Relaxed structures from a DFT study of an N vacancy near the interface of Si4O5N2 on Si(001)

They can include metastable forms and reference structures, such as a clean host or a free molecule. Learned potentials proposed many of the starting structures, and made any amorphous part.

A periodic cell (H12N43O108Si308, charge +1), relaxed in HSE06:
471
Lattice="11.5491 11.5491 0 -11.5491 11.5491 0 -0.5436 -0.5228 28.8671" pbc="T T T"
O -0.619 7.265 0.16
O -0.629 18.823 0.163
O -8.251 11.344 0.326
O 3.297 11.333 0.341
O -11.161 11.365 0.32
O 0.389 11.354 0.325
Si -1.25 11.413 0.522
Si 10.293 11.412 0.522
Si -2.247 3.802 0.575
Si 4.933 11.244 0.641
Si -6.609 11.286 0.62
Si -2.237 15.366 0.573
O 5.16 17.593 0.625
Si 2.149 3.603 0.699
Si -6.974 7.549 0.676
Si 2.207 15.115 0.667
Si 4.686 7.387 0.784
Si 5.197 14.854 0.832
Si -6.334 14.981 0.845
Si -2.065 7.441 0.994
Si 2.345 7.576 1.041
Si -2.061 18.99 1.014
Si 2.277 19.132 1.039
Si -9.707 11.346 1.122
Si 1.843 11.357 1.134
O -5.984 8.115 1.836
O 5.698 8.105 1.847
Si -1.975 13.334 1.831
Si 9.553 13.323 1.838
Si 5.449 5.451 1.946
Si -1.988 9.569 1.968
Si 9.559 9.575 1.976
Si 1.8 17.072 2.046
Si 1.788 5.557 2.058
Si 5.485 13.016 2.131
Si -6.089 13.093 2.108
Si 5.468 16.795 2.062
Si -2.187 5.506 2.213
Si -9.694 13.37 2.237
Si 1.847 13.381 2.245
Si -2.162 17.054 2.226
Si -6.011 9.694 2.305
Si 5.552 9.688 2.304
Si 1.829 9.42 2.38
Si 1.821 20.974 2.389
Si -3.969 13.299 3.254
Si 7.575 13.272 3.278
Si -0.193 1.871 3.414
Si -0.174 5.549 3.434
Si -4.158 5.609 3.43
Si -3.925 9.658 3.395
Si 7.629 9.676 3.409
Si -0.184 13.411 3.425
Si -0.144 17.104 3.44
Si -4.169 17.163 3.393
Si 3.665 5.56 3.497
Si -0.201 9.449 3.515
Si 3.648 17.112 3.526
Si -0.204 21.006 3.525
Si -7.846 13.292 3.645
Si 3.706 13.273 3.638
Si -7.858 9.569 3.747
Si 3.698 9.558 3.738
Si -4.049 7.616 4.711
Si 7.499 7.619 4.696
Si -4.06 15.218 4.727
Si 7.497 15.202 4.744
Si -0.193 7.497 4.813
Si -0.176 11.446 4.783
Si -3.971 11.499 4.809
Si 7.591 11.498 4.84
Si 11.376 11.454 4.784
Si -0.19 19.047 4.818
Si -0.169 3.704 4.87
Si 3.703 7.511 4.874
Si 3.703 15.233 4.926
Si -7.84 15.25 4.923
Si -0.167 15.253 4.871
Si 3.7 19.066 4.885
Si 3.653 11.443 5.051
Si -7.899 11.453 5.053
Si -2.141 7.536 6.138
Si -2.142 19.083 6.133
Si -2.136 3.702 6.169
Si 1.751 3.695 6.239
Si 1.737 7.529 6.184
Si -5.906 7.561 6.19
Si 5.646 7.558 6.183
Si -5.886 11.433 6.222
Si 5.662 11.428 6.23
Si -2.071 11.455 6.181
Si 9.49 11.457 6.198
Si -5.898 15.229 6.222
Si 1.751 15.233 6.244
Si 5.646 15.224 6.224
Si -2.137 15.261 6.158
Si 1.737 19.086 6.193
Si -9.873 11.444 6.255
Si 1.677 11.434 6.252
Si -2.127 5.634 7.543
Si -2.104 9.488 7.502
Si 1.714 9.474 7.53
Si 9.448 9.484 7.504
Si -2.128 17.184 7.541
Si 1.714 21.03 7.534
Si 1.73 1.789 7.612
Si -5.899 5.631 7.557
Si 1.748 5.634 7.584
Si -5.928 9.488 7.553
Si 5.621 9.483 7.553
Si -5.92 13.321 7.595
Si -2.096 13.35 7.564
Si 1.728 13.329 7.614
Si 5.628 13.319 7.599
Si 9.46 13.349 7.58
Si -5.897 17.183 7.556
Si 1.749 17.18 7.582
Si -4.012 5.635 8.949
Si -0.193 5.638 8.927
Si 3.702 5.638 8.917
Si -7.897 9.502 8.869
Si -4.006 9.496 8.907
Si -0.189 9.492 8.894
Si 3.652 9.498 8.868
Si 7.544 9.494 8.906
Si -7.866 13.308 8.921
Si -4.009 13.312 8.941
Si 3.681 13.305 8.923
Si 7.539 13.311 8.946
Si -4.011 17.185 8.949
Si -0.192 17.186 8.924
Si 3.701 17.187 8.918
Si -0.188 21.041 8.898
Si -0.178 1.788 8.96
Si -0.185 13.334 8.952
Si -0.172 -0.156 10.308
Si -4.023 3.686 10.274
Si -0.169 3.704 10.294
Si -7.887 7.603 10.252
Si -4.015 7.589 10.277
Si -0.174 7.597 10.267
Si 3.663 7.602 10.253
Si 7.536 7.588 10.278
Si -7.887 11.386 10.283
Si -4.021 11.394 10.318
Si -0.173 11.393 10.305
Si 3.662 11.383 10.282
Si 7.527 11.392 10.319
Si -7.86 15.231 10.26
Si -4.023 15.235 10.272
Si -0.172 15.249 10.29
Si 3.687 15.23 10.26
Si -0.171 19.143 10.268
Si -2.108 3.65 11.613
Si 1.776 3.666 11.633
Si -2.085 7.615 11.624
Si 1.747 7.567 11.648
Si -5.964 7.668 11.604
Si 5.587 7.667 11.605
Si -5.946 15.238 11.623
Si -2.108 15.198 11.612
Si 1.773 15.213 11.631
Si 5.601 15.237 11.623
Si 1.749 19.115 11.65
Si -2.082 19.163 11.624
Si -9.784 11.383 11.683
Si -5.98 11.394 11.659
Si -2.09 11.399 11.679
Si 1.764 11.383 11.681
Si 5.568 11.392 11.659
Si 9.46 11.399 11.68
Si -2.063 5.621 12.833
Si -6.009 5.699 12.835
Si 5.542 5.699 12.837
Si -2.062 17.169 12.834
Si 1.759 5.596 12.956
Si -5.982 13.313 13.012
Si 5.566 13.312 13.011
Si 1.758 17.142 12.956
Si -2.102 1.767 13.05
Si 1.748 1.761 13.054
Si -9.746 9.467 13.076
Si -5.932 9.53 13.108
Si -2.1 9.501 13.073
Si 1.802 9.468 13.075
Si 5.618 9.528 13.108
Si 9.451 9.5 13.073
Si -2.102 13.316 13.05
Si 1.748 13.309 13.053
Si -4.031 5.779 14.025
Si -4.029 17.327 14.027
Si -0.209 5.445 14.241
Si -0.21 16.993 14.243
Si 3.699 5.678 14.296
Si 3.698 17.225 14.296
Si -0.181 1.714 14.435
Si -0.151 9.425 14.395
Si -4.065 13.279 14.375
Si -0.181 13.264 14.434
Si 7.483 13.279 14.373
Si -7.874 13.367 14.429
Si 3.675 13.366 14.429
Si -0.15 20.973 14.396
Si -7.835 9.463 14.521
Si 3.713 9.462 14.52
Si -3.993 9.632 14.512
Si 7.558 9.629 14.511
Si -4.221 3.867 15.272
Si -4.219 15.415 15.276
Si -0.122 7.367 15.524
Si -0.122 18.914 15.526
Si -4.018 7.546 15.573
Si 7.533 7.545 15.576
Si 3.606 3.815 15.734
Si 3.608 15.363 15.735
Si -0.266 3.622 15.824
Si -11.736 11.319 15.804
Si -0.187 11.32 15.803
Si -7.817 11.455 15.81
Si 3.731 11.453 15.809
Si -0.267 15.169 15.827
Si -7.808 7.471 15.86
Si 3.742 7.472 15.86
Si -3.933 11.544 16.056
Si 7.616 11.542 16.052
Si -2.487 3.864 16.738
Si -2.487 15.41 16.745
Si -2.066 7.081 16.763
Si -5.93 15.997 16.783
Si 5.621 15.996 16.784
Si -2.065 18.626 16.767
Si -5.764 6.798 16.934
Si 5.787 6.798 16.937
Si 1.694 6.878 16.914
Si 1.694 18.424 16.916
Si -9.804 11.744 17.015
Si 1.745 11.742 17.015
H -9.824 13.243 17.009
H 1.725 13.242 17.008
Si 1.701 4.375 17.055
Si 1.702 15.921 17.056
Si -5.98 11.519 17.315
Si 5.571 11.515 17.309
N -2.263 5.43 17.406
N -2.262 16.976 17.413
Si -1.873 11.514 17.471
Si 9.674 11.513 17.47
O -3.256 2.758 17.757
O -3.259 14.307 17.767
O 1.391 7.837 18.22
O -6.201 10.125 18.211
O 5.356 10.122 18.209
O 1.391 19.382 18.223
O -5.518 15.5 18.328
O 6.038 15.499 18.327
N -1.797 7.638 18.401
O -2.085 10.234 18.445
O 9.461 10.233 18.445
N -5.912 12.899 18.436
N 5.64 12.899 18.423
N -1.796 19.185 18.404
O -1.315 1.111 18.536
O 1.979 3.715 18.542
O -5.258 6.984 18.49
O 6.294 6.977 18.494
O -1.311 12.658 18.539
O 1.981 15.262 18.543
Si 6.896 14.147 18.592
Si -4.658 14.151 18.6
Si -1.861 6.015 18.94
Si -1.857 17.563 18.946
Si -2.169 8.942 19.41
Si -9.709 11.503 19.352
Si 1.843 11.503 19.352
Si -2.171 20.49 19.41
O -0.431 5.456 19.457
O -0.429 17.005 19.465
O -8.134 8.676 19.569
O 3.418 8.674 19.565
Si 4.425 9.949 19.552
Si -7.128 9.95 19.555
N -7.997 11.455 19.621
N 3.556 11.453 19.61
Si 1.813 8.376 19.676
Si 1.81 19.923 19.679
Si -7.019 12.878 19.799
Si 4.534 12.877 19.788
N 1.04 1.493 19.941
Si -4.416 7.075 19.873
N 1.043 13.041 19.942
Si -4.413 18.618 19.878
Si -0.684 1.317 20.035
Si 1.912 3.046 20.021
N -3.753 8.676 20.014
N 7.796 8.671 20.016
N -10.363 9.992 20.039
N 1.19 9.992 20.042
Si -0.68 12.863 20.038
Si 1.92 14.593 20.023
N -3.074 5.935 20.119
O -4.158 13.869 20.105
O 7.405 13.854 20.091
N -3.068 17.483 20.128
N -8.081 14.078 20.579
N 3.477 14.073 20.574
O 1.353 7.108 20.67
O -1.174 9.028 20.741
O 1.351 18.658 20.675
O -1.177 20.577 20.742
Si 0.436 5.715 20.806
O -6.143 9.715 20.812
O 5.408 9.712 20.812
O 7.556 11.242 20.837
O -4.005 11.253 20.83
Si 0.44 17.259 20.814
O -1.401 2.483 20.911
H -5.415 6.85 20.921
H 6.137 6.844 20.927
O -0.924 11.537 20.919
O 10.616 11.538 20.91
O -1.406 14.029 20.907
O 1.311 4.304 20.962
O 1.32 15.852 20.962
Si -4.541 9.747 21.073
Si 7.008 9.74 21.077
Si -0.093 10.183 21.173
Si -4.514 12.743 21.237
Si 7.042 12.735 21.228
Si -0.099 21.736 21.166
N 5.364 12.714 21.333
N -6.194 12.726 21.353
Si -2.544 5.653 21.721
Si -2.537 17.196 21.73
N -0.81 5.893 22.019
N -0.804 17.428 22.032
H -8.657 12.073 22.1
H 2.898 12.066 22.086
Si -7.685 13.168 22.077
Si 3.879 13.154 22.072
O -2.91 4.16 22.215
O -2.911 15.704 22.221
Si -2.303 2.67 22.266
Si -2.3 14.215 22.268
O -3.571 13.216 22.459
O 7.979 13.217 22.452
O -3.468 6.686 22.561
O -4.25 9.261 22.604
O 7.297 9.25 22.608
O -3.467 18.223 22.574
O 0.547 10.333 22.671
O -11.008 10.351 22.662
Si -4.337 7.81 23.316
Si 7.219 7.803 23.325
O -5.923 7.423 23.377
O 5.632 7.413 23.395
O -1.404 2.44 23.585
O -1.395 13.983 23.578
H 1.215 4.706 23.7
Si -0.606 6.173 23.704
O -7.627 13.592 23.664
O 3.971 13.565 23.651
H 1.284 16.323 23.716
Si -0.599 17.71 23.721
O -0.737 7.75 24.091
O -0.771 19.29 24.082
Si -10.562 10.869 24.155
Si 1.009 10.872 24.155
H -4.479 4.381 24.341
N 0.833 5.436 24.284
H -4.52 15.972 24.344
N 0.847 17.008 24.315
O -1.913 5.549 24.449
O -8.328 8.072 24.354
O 3.232 8.087 24.369
O -9.062 11.483 24.381
O 2.506 11.481 24.367
O -1.909 17.08 24.466
O 0.025 0.527 24.614
O 0.038 12.074 24.604
Si -6.845 7.504 24.701
Si 4.706 7.502 24.713
Si -1.088 1.639 24.945
N -3.731 7.748 24.921
Si -7.974 12.561 24.909
Si 3.584 12.571 24.918
Si -1.06 13.197 24.942
N -3.725 19.287 24.931
N 0.868 21.017 25.127
N -4.438 4.95 25.174
N 0.896 9.482 25.152
N -4.441 16.497 25.203
Si -3.173 6.092 25.312
Si -3.163 17.636 25.325
O -6.936 6.025 25.393
O 4.602 6.016 25.407
Si -0.628 8.751 25.367
O -6.642 11.799 25.41
Si -0.655 20.291 25.355
O -1.757 9.896 25.477
O 9.775 9.895 25.471
O 4.881 11.761 25.451
Si -9.364 8.483 25.552
Si 2.199 8.481 25.575
O 9.188 12.445 25.613
O -2.332 12.456 25.621
N -6.181 8.622 25.832
Si 1.307 5.532 25.93
N 5.372 8.565 25.879
O -0.548 2.727 26.007
Si -4.499 8.827 26.04
N -4.278 10.551 26.04
O -0.517 14.295 25.985
Si 1.341 17.083 25.967
Si 7.05 8.805 26.059
N 7.253 10.523 26.058
O 3.048 13.498 26.132
Si -5.806 5.137 26.179
O 1.783 7.04 26.192
O -8.493 13.462 26.181
Si -5.806 16.71 26.198
O 1.801 18.61 26.229
Si -2.646 11.007 26.268
Si 8.88 10.997 26.269
O 2.455 4.455 26.366
O 2.475 16.009 26.391
Si -5.632 11.449 26.649
O -0.646 7.897 26.734
O -8.604 9.368 26.659
Si 5.888 11.405 26.686
O -0.668 19.441 26.724
O 2.961 9.259 26.755
N -6.476 15.236 26.814
N 5.107 15.213 26.799
N -2.676 6.156 26.937
Si -8.146 14.851 26.924
N -0.012 5.227 26.992
Si 3.41 14.834 27.011
N -0.007 16.782 27.004
N -2.687 17.693 26.952
Si -7.111 9.097 27.181
Si -0.387 3.59 27.35
Si 4.461 8.976 27.265
O -5.122 12.846 27.303
O 6.409 12.792 27.344
Si -0.401 15.142 27.347
O -5.242 6.017 27.435
Si -1.089 6.498 27.423
Si -1.092 18.041 27.428
O -5.258 17.504 27.519
O 7.436 8.341 27.572
O -4.101 8.374 27.552
Si -3.914 6.793 27.945
N 5.092 10.448 27.923
N -6.469 10.541 27.881
O -2.338 11.013 27.863
O 9.211 11.01 27.861
Si -5.489 14.294 27.931
Si 6.077 14.28 27.931
Si -3.913 18.318 27.977
O 0.819 2.868 28.169
O -7.189 7.9 28.24
O 0.701 14.391 28.242
O 4.399 7.723 28.286
O -1.702 15.108 28.273
O -4.073 3.37 28.432
O -1.587 3.531 28.393
H 1.333 7.24 28.525
O -4.149 14.942 28.537
H 1.218 18.84 28.548
N 3.194 14.548 28.729
O -8.371 14.638 28.693

A periodic cell (H12N43O108Si308, net moment 1 μB), relaxed in HSE06:
471
Lattice="11.5491 11.5491 0 -11.5491 11.5491 0 -0.5436 -0.5228 28.8671" pbc="T T T"
O -0.615 7.259 0.155
O -0.637 18.824 0.164
O -8.25 11.348 0.343
O -11.159 11.358 0.327
O 0.389 11.352 0.335
O 3.295 11.331 0.35
Si -1.251 11.414 0.535
Si 10.298 11.413 0.532
Si -2.238 3.804 0.573
Si -6.607 11.304 0.635
Si -2.27 15.36 0.566
O 5.152 17.595 0.633
Si 2.226 3.618 0.737
Si -6.977 7.553 0.687
Si 4.931 11.236 0.652
Si 2.192 15.117 0.68
Si 4.687 7.366 0.794
Si 5.178 14.85 0.843
Si -6.457 14.977 0.834
Si -2.056 7.436 0.996
Si -2.071 18.984 1.016
Si 2.345 7.554 1.057
Si 1.841 11.349 1.146
Si -9.707 11.371 1.14
Si 2.273 19.142 1.055
O -5.984 8.12 1.842
O 5.701 8.099 1.848
Si -1.982 13.334 1.836
Si 9.565 13.327 1.843
Si -6.12 16.963 1.937
Si -1.986 9.564 1.975
Si 9.556 9.571 1.981
Si 1.78 5.535 2.071
Si 5.483 13.012 2.138
Si -6.071 13.117 2.103
Si 5.463 16.794 2.067
Si 1.796 17.078 2.056
Si 1.845 1.85 2.241
Si -2.175 5.504 2.218
Si -2.175 17.047 2.224
Si -6.01 9.702 2.311
Si 5.549 9.676 2.309
Si 1.844 13.377 2.254
Si 1.829 9.406 2.385
Si 1.821 20.99 2.401
Si -3.972 13.282 3.261
Si 7.581 13.272 3.276
Si -0.189 1.854 3.425
Si -4.154 5.605 3.427
Si -0.17 5.563 3.446
Si -3.925 9.655 3.402
Si 7.626 9.669 3.416
Si -0.19 13.409 3.429
Si -0.156 17.101 3.439
Si -4.186 17.162 3.385
Si 3.66 5.567 3.494
Si -0.2 9.445 3.524
Si 3.646 17.114 3.533
Si -0.207 21.006 3.533
Si -7.844 13.287 3.628
Si 3.705 13.27 3.645
Si 3.696 9.548 3.746
Si -7.855 9.574 3.757
Si -4.047 7.613 4.713
Si 7.498 7.609 4.701
Si -4.061 15.216 4.721
Si 7.5 15.2 4.744
Si -0.2 7.498 4.832
Si -0.179 11.443 4.788
Si 11.366 11.45 4.801
Si -3.962 11.493 4.821
Si 7.592 11.495 4.84
Si -0.195 19.044 4.821
Si -0.171 3.702 4.867
Si 3.702 7.502 4.886
Si -7.839 15.246 4.908
Si 3.702 15.232 4.929
Si -0.172 15.252 4.874
Si 3.699 19.069 4.89
Si 3.652 11.437 5.054
Si -7.895 11.464 5.056
Si -2.146 19.082 6.138
Si -2.132 3.701 6.171
Si 1.755 3.692 6.23
Si -2.145 7.539 6.151
Si 1.736 7.531 6.193
Si -5.905 7.559 6.192
Si 5.646 7.558 6.189
Si -5.883 11.43 6.226
Si -2.068 11.446 6.193
Si 5.663 11.426 6.23
Si 9.484 11.448 6.21
Si -5.902 15.227 6.214
Si 1.748 15.232 6.245
Si 5.648 15.223 6.225
Si -2.145 15.258 6.157
Si 1.734 19.085 6.194
Si -9.872 11.442 6.255
Si 1.675 11.432 6.254
Si -2.128 5.631 7.546
Si -2.105 9.486 7.516
Si 1.712 9.474 7.536
Si 9.444 9.479 7.514
Si -2.13 17.181 7.542
Si 1.713 21.03 7.535
Si 1.729 1.79 7.61
Si -5.899 5.629 7.558
Si 1.748 5.629 7.582
Si -5.927 9.487 7.555
Si 5.623 9.482 7.557
Si -5.919 13.322 7.592
Si -2.097 13.348 7.566
Si 1.727 13.327 7.614
Si 5.628 13.317 7.599
Si 9.458 13.347 7.582
Si -5.898 17.178 7.554
Si 1.748 17.179 7.583
Si -0.192 5.635 8.927
Si 3.701 5.637 8.916
Si -7.897 9.499 8.87
Si -4.009 9.496 8.913
Si -0.189 9.489 8.902
Si 3.652 9.498 8.87
Si 7.541 9.491 8.914
Si -7.866 13.307 8.918
Si -4.01 13.312 8.942
Si 3.681 13.303 8.923
Si 7.538 13.31 8.947
Si -4.014 17.183 8.949
Si -0.194 17.185 8.925
Si 3.7 17.185 8.918
Si -0.189 21.04 8.901
Si -0.178 1.787 8.959
Si -4.013 5.633 8.951
Si -0.186 13.333 8.953
Si -0.172 -0.156 10.309
Si -4.025 3.685 10.276
Si -0.17 3.702 10.295
Si -7.887 7.601 10.253
Si -4.015 7.587 10.279
Si -0.171 7.592 10.27
Si 3.662 7.6 10.253
Si 7.533 7.584 10.281
Si -7.888 11.386 10.281
Si -4.024 11.395 10.321
Si -0.174 11.393 10.307
Si 3.662 11.382 10.283
Si 7.527 11.391 10.322
Si -7.861 15.23 10.258
Si -4.023 15.234 10.273
Si -0.171 15.248 10.29
Si 3.687 15.228 10.26
Si -0.172 19.142 10.268
Si -2.109 3.649 11.613
Si 1.775 3.665 11.633
Si -2.084 7.613 11.624
Si -5.964 7.665 11.604
Si 5.584 7.665 11.606
Si -5.947 15.236 11.622
Si -2.107 15.197 11.611
Si 1.773 15.211 11.631
Si 5.6 15.236 11.625
Si 1.748 19.114 11.649
Si -2.083 19.162 11.625
Si 1.749 7.565 11.65
Si -9.784 11.383 11.682
Si -5.983 11.394 11.659
Si -2.09 11.399 11.679
Si 1.764 11.383 11.682
Si 5.567 11.391 11.661
Si 9.46 11.399 11.68
Si -2.063 5.62 12.833
Si -6.009 5.698 12.836
Si 5.54 5.697 12.836
Si -2.062 17.168 12.833
Si 1.76 5.594 12.957
Si -5.983 13.313 13.012
Si 5.566 13.311 13.013
Si 1.759 17.141 12.954
Si -2.103 1.767 13.05
Si 1.749 1.761 13.053
Si -9.747 9.466 13.074
Si -5.932 9.528 13.106
Si -2.099 9.5 13.071
Si 1.803 9.467 13.076
Si 5.618 9.527 13.109
Si 9.45 9.499 13.072
Si -2.101 13.315 13.05
Si 1.749 13.308 13.054
Si -4.031 5.778 14.025
Si -4.03 17.328 14.024
Si -0.21 5.446 14.24
Si -0.208 16.992 14.24
Si 3.7 5.676 14.298
Si 3.698 17.224 14.296
Si -0.182 1.716 14.432
Si -0.152 9.425 14.395
Si -4.065 13.279 14.373
Si -0.181 13.262 14.434
Si 7.482 13.278 14.374
Si -7.874 13.367 14.428
Si 3.675 13.364 14.43
Si -0.152 20.973 14.396
Si -7.837 9.461 14.517
Si 3.714 9.462 14.521
Si -3.992 9.63 14.508
Si 7.557 9.629 14.512
Si -4.222 3.865 15.271
Si -4.218 15.416 15.272
Si -0.123 7.367 15.524
Si -0.122 18.913 15.523
Si -4.017 7.546 15.571
Si 7.533 7.544 15.574
Si 3.608 3.814 15.735
Si 3.608 15.362 15.734
Si -0.268 3.622 15.822
Si -11.738 11.322 15.802
Si -0.186 11.319 15.805
Si -7.818 11.453 15.804
Si 3.732 11.453 15.811
Si -0.263 15.169 15.825
Si -7.809 7.47 15.857
Si 3.743 7.471 15.861
Si -3.929 11.541 16.05
Si 7.616 11.542 16.054
Si -2.488 3.864 16.737
Si -2.483 15.411 16.737
Si -2.066 7.082 16.763
Si -5.927 15.996 16.781
Si 5.621 15.997 16.782
Si -2.064 18.623 16.763
Si -5.765 6.799 16.931
Si 5.788 6.797 16.938
Si 1.694 6.879 16.912
Si 1.694 18.423 16.913
Si 1.699 4.377 17.05
Si -9.805 11.744 17.009
Si 1.746 11.742 17.017
H -9.823 13.244 17.005
H 1.725 13.241 17.011
Si 1.704 15.92 17.056
Si -5.977 11.515 17.3
Si 5.571 11.516 17.312
N -2.267 5.431 17.404
N -2.259 16.974 17.412
Si -1.873 11.513 17.473
Si 9.674 11.516 17.471
O -3.257 2.76 17.76
O -3.253 14.302 17.753
O 1.394 7.84 18.218
O -6.193 10.123 18.202
O 5.354 10.122 18.211
O 1.391 19.381 18.219
O -5.508 15.499 18.325
O 6.035 15.5 18.327
N -1.798 7.636 18.402
O -2.087 10.233 18.446
O 9.466 10.232 18.441
N -5.909 12.901 18.412
N 5.64 12.9 18.427
N -1.794 19.183 18.399
O -1.319 1.113 18.542
O 1.972 3.716 18.537
O -5.262 6.987 18.486
O 6.296 6.975 18.494
O -1.311 12.657 18.542
O 1.984 15.26 18.544
Si -4.651 14.146 18.586
Si 6.895 14.149 18.595
Si -1.866 6.013 18.939
Si -1.855 17.562 18.944
Si -9.709 11.503 19.344
Si -2.17 8.941 19.412
Si 1.843 11.503 19.354
Si -2.169 20.488 19.405
O -0.436 5.452 19.452
Si -7.125 9.952 19.543
O -0.425 17.007 19.463
O -8.13 8.676 19.558
O 3.418 8.674 19.57
Si 4.426 9.949 19.555
N -7.995 11.455 19.599
N 3.557 11.453 19.614
Si 1.812 8.376 19.677
Si 1.814 19.923 19.674
Si -7.016 12.88 19.773
Si 4.536 12.876 19.793
N 1.039 1.491 19.938
Si -4.421 7.073 19.871
N 1.045 13.041 19.944
Si -4.41 18.619 19.878
Si -0.684 1.314 20.04
Si 1.91 3.046 20.015
N -3.754 8.672 20.014
N 7.798 8.673 20.01
N -10.359 9.991 20.033
N 1.19 9.991 20.042
Si -0.679 12.864 20.042
Si 1.922 14.593 20.025
N -3.084 5.929 20.115
O -4.145 13.856 20.086
O 7.403 13.863 20.095
N -3.063 17.486 20.128
N -8.078 14.077 20.558
N 3.478 14.073 20.578
O 1.349 7.106 20.666
O -1.174 9.03 20.742
O 1.358 18.658 20.671
O -1.172 20.571 20.734
Si 0.429 5.714 20.803
O -6.143 9.719 20.803
O 5.413 9.714 20.812
O -3.996 11.247 20.831
O 7.558 11.249 20.824
Si 0.444 17.262 20.813
O -1.395 2.477 20.925
H -5.425 6.849 20.915
H 6.141 6.846 20.926
O -0.923 11.538 20.921
O 10.619 11.531 20.909
O -1.402 14.031 20.911
O 1.305 4.302 20.956
O 1.322 15.853 20.961
Si -4.543 9.744 21.073
Si 7.015 9.746 21.072
Si -0.092 10.183 21.176
Si -4.509 12.739 21.223
Si 7.046 12.74 21.23
Si -0.095 21.728 21.162
N -6.189 12.72 21.32
N 5.367 12.715 21.337
Si -2.556 5.652 21.72
Si -2.532 17.204 21.733
N -0.824 5.903 22.007
Si -7.679 13.156 22.049
N -0.797 17.434 22.031
H -8.656 12.064 22.065
H 2.902 12.064 22.09
Si 3.882 13.153 22.078
O -2.911 4.156 22.214
O -2.906 15.71 22.219
Si -2.298 2.669 22.281
Si -2.301 14.219 22.271
O -3.576 13.222 22.449
O 7.984 13.213 22.455
O -3.486 6.686 22.551
O -4.26 9.258 22.604
O 7.315 9.265 22.602
O -3.46 18.238 22.569
O -11.008 10.332 22.656
O 0.551 10.335 22.67
Si -4.348 7.808 23.32
Si 7.228 7.819 23.326
O -5.932 7.422 23.383
O 5.639 7.443 23.388
O -1.404 2.449 23.604
O -7.599 13.566 23.63
O -1.403 13.982 23.583
H 1.149 4.685 23.697
Si -0.622 6.194 23.692
O 3.973 13.564 23.656
H 1.274 16.311 23.729
Si -0.591 17.719 23.722
O -0.752 7.769 24.078
Si -10.555 10.86 24.144
O -0.765 19.3 24.08
Si 1.009 10.872 24.158
H -4.487 4.381 24.347
N 0.817 5.46 24.255
O -9.047 11.458 24.339
H -4.487 15.97 24.325
N 0.85 17.013 24.319
O -1.927 5.562 24.434
O -8.332 8.068 24.363
O 3.239 8.103 24.365
O 2.505 11.485 24.37
O -1.903 17.091 24.459
O 0.035 0.525 24.591
O 0.035 12.075 24.599
Si -6.849 7.502 24.714
Si 4.712 7.514 24.71
N -3.739 7.749 24.922
Si -7.961 12.539 24.875
Si 3.584 12.571 24.927
Si -1.063 13.196 24.949
N -3.717 19.303 24.93
Si -1.065 1.641 24.96
N 0.87 21.019 25.13
N -4.443 4.949 25.18
N 0.896 9.483 25.152
N -4.429 16.515 25.172
Si -3.179 6.094 25.315
Si -3.157 17.648 25.318
O -6.939 6.022 25.403
O 4.615 6.024 25.384
Si -0.631 8.753 25.368
O -6.641 11.777 25.403
Si -0.653 20.296 25.359
O -1.757 9.899 25.487
O 9.777 9.9 25.476
O 4.881 11.762 25.459
Si -9.365 8.483 25.562
Si 2.201 8.48 25.574
O 9.209 12.449 25.627
O -2.331 12.454 25.63
N -6.185 8.62 25.842
Si 1.3 5.529 25.9
N 5.375 8.572 25.883
O -0.498 2.712 26.021
Si -4.503 8.829 26.047
N -4.281 10.551 26.049
O -0.511 14.294 25.987
Si 1.334 17.082 25.976
Si 7.053 8.812 26.064
N 7.257 10.531 26.065
O -8.505 13.46 26.103
O 3.044 13.5 26.136
O 2.452 4.441 26.249
Si -5.808 5.135 26.191
O 1.781 7.036 26.172
Si -5.796 16.702 26.168
O 1.795 18.609 26.236
Si -2.65 11.007 26.281
Si 8.886 11.002 26.28
O 2.467 16.006 26.397
O -0.644 7.886 26.725
O -8.607 9.366 26.668
Si 5.886 11.404 26.698
Si -5.638 11.452 26.658
N -6.461 15.227 26.747
O -0.667 19.441 26.724
O 2.961 9.251 26.759
Si -8.137 14.854 26.837
N 5.101 15.213 26.811
N -2.673 6.157 26.934
N -2.687 17.7 26.946
N -0.001 5.218 26.984
Si 3.403 14.834 27.021
N -0.016 16.78 27.009
Si -7.114 9.098 27.193
Si 4.461 8.967 27.275
O -5.139 12.848 27.31
Si -0.363 3.579 27.374
O -5.239 6.015 27.442
Si -1.081 6.485 27.419
O 6.403 12.794 27.355
Si -0.421 15.141 27.354
Si -1.096 18.044 27.431
O -5.256 17.501 27.493
O 7.437 8.341 27.574
O -4.098 8.371 27.555
Si -3.907 6.791 27.95
N 5.09 10.444 27.931
N -6.472 10.54 27.89
O -2.337 11.012 27.873
O 9.212 11.006 27.87
Si -5.546 14.293 27.949
Si 6.064 14.277 27.95
Si -3.92 18.312 27.972
O 0.791 2.873 28.247
O -7.194 7.893 28.242
O -1.634 3.543 28.335
O 4.401 7.714 28.294
O 0.674 14.396 28.264
O -1.74 15.099 28.253
O -4.099 3.372 28.472
H 1.336 7.235 28.54
O -8.385 14.672 28.532
O -4.19 14.931 28.55
H 1.214 18.842 28.562
N 3.177 14.547 28.736
